Relaxed structures: Fm-3m Xe(100) on I-42m Cu2HgSiTe4(001)

2 cells of Xe(100) on 1 of Cu2HgSiTe4(001), with [010] along [100]; the film is strained by +0.0% and +0.0% in the plane and +0.5% along its normal. The learned potential PET-MAD placed the film on the substrate, for up to three pairs of terminations. DFT then relaxed up to 6 Å on each side of the interface, with the rest of the substrate held and the rest of the film rigid, and the same atoms of each slab alone.

The interface (Cu8Hg4Si4Te16Xe12), relaxed in r2SCAN+rVV10:
44
Lattice="6.1213 0 0 0 6.1213 0 0 0 53.76" pbc="T T F"
Cu 3.059 0.046 6.931
Te 4.968 1.529 6.959
Te 1.196 4.625 6.96
Hg 3.053 3.045 8.457
Si 6.12 6.12 8.623
Te 1.426 1.411 10.183
Te 4.687 4.707 10.175
Cu 3.061 0 11.528
Cu 0 3.061 11.528
Te 4.463 1.659 12.879
Te 1.659 4.463 12.879
Hg 0 0 14.477
Si 3.061 3.061 14.477
Te 1.659 1.659 16.074
Te 4.463 4.463 16.074
Cu 3.061 0 17.425
Cu 0 3.061 17.425
Te 4.719 1.402 18.776
Te 1.402 4.719 18.776
Si 0 0 20.373
Hg 3.061 3.061 20.373
Te 1.402 1.402 21.971
Te 4.719 4.719 21.971
Cu 3.061 0 23.322
Cu 0 3.061 23.322
Te 4.487 1.651 24.67
Te 1.635 4.469 24.669
Si 3.06 3.06 26.246
Hg 0 6.118 26.351
Te 1.857 1.536 27.899
Te 4.254 4.594 27.901
Cu 0 3.072 27.99
Xe 4.603 1.513 31.176
Xe 1.464 4.633 31.165
Xe 1.505 1.557 34.295
Xe 4.554 4.607 34.293
Xe 4.564 1.557 37.397
Xe 1.503 4.618 37.397
Xe 1.503 1.557 40.472
Xe 4.564 4.618 40.472
Xe 4.552 1.56 43.598
Xe 1.492 4.62 43.598
Xe 1.494 1.559 46.752
Xe 4.555 4.619 46.752

The strained slab of Fm-3m Xe(100) alone (Xe12), relaxed in r2SCAN+rVV10:
12
Lattice="6.1213 0 0 0 6.1213 0 0 0 28.8" pbc="T T F"
Xe 4.558 1.552 6.586
Xe 1.501 4.612 6.574
Xe 1.499 1.556 9.746
Xe 4.554 4.618 9.741
Xe 4.568 1.56 12.871
Xe 1.507 4.621 12.871
Xe 1.507 1.56 15.946
Xe 4.568 4.621 15.946
Xe 4.556 1.563 19.072
Xe 1.496 4.623 19.072
Xe 1.498 1.562 22.226
Xe 4.559 4.622 22.226
